Relaxed crystal structures

Bi8Rh8O27 (R3m), relaxed in r2SCAN:
{"group": "R3m", "cell": {"a": 7.223, "c": 35.349}, "sites": [["Bi", "3a", 0, 0, 0], ["Bi", "3a", 0, 0, 0.4952], ["Bi", "9b", 0.1627, 0.8373, 0.0774], ["Bi", "9b", 0.167, 0.833, 0.5805], ["Rh", "3a", 0, 0, 0.246], ["Rh", "3a", 0, 0, 0.7468], ["Rh", "9b", 0.1661, 0.8339, 0.3291], ["Rh", "9b", 0.1653, 0.8347, 0.8292], ["O", "3a", 0, 0, 0.4263], ["O", "3a", 0, 0, 0.5575], ["O", "3a", 0, 0, 0.941], ["O", "9b", 0.1365, 0.8635, 0.7743], ["O", "9b", 0.1395, 0.8605, 0.1474], ["O", "9b", 0.1394, 0.8606, 0.2739], ["O", "9b", 0.1401, 0.8599, 0.6497], ["O", "9b", 0.1913, 0.8087, 0.3856], ["O", "9b", 0.1955, 0.8045, 0.009], ["O", "9b", 0.1956, 0.8044, 0.5099], ["O", "9b", 0.1957, 0.8043, 0.8847]]}

Bi8Rh8O27 (P-4m2), relaxed in r2SCAN:
{"group": "P-4m2", "cell": {"a": 7.207, "c": 10.243}, "sites": [["Bi", "4j", 0.2445, 0, 0.1142], ["Bi", "4k", 0.2485, 0.5, 0.628], ["Rh", "4j", 0.2476, 0, 0.6234], ["Rh", "4k", 0.2527, 0.5, 0.1271], ["O", "1c", 0.5, 0.5, 0.5], ["O", "2g", 0, 0.5, 0.778], ["O", "2e", 0, 0, 0.2955], ["O", "2f", 0.5, 0.5, 0.7887], ["O", "4h", 0.2951, 0.2951, 0], ["O", "4i", 0.2072, 0.2072, 0.5], ["O", "2g", 0, 0.5, 0.0424], ["O", "2g", 0, 0.5, 0.4569], ["O", "8l", 0.2084, 0.2865, 0.2489]]}
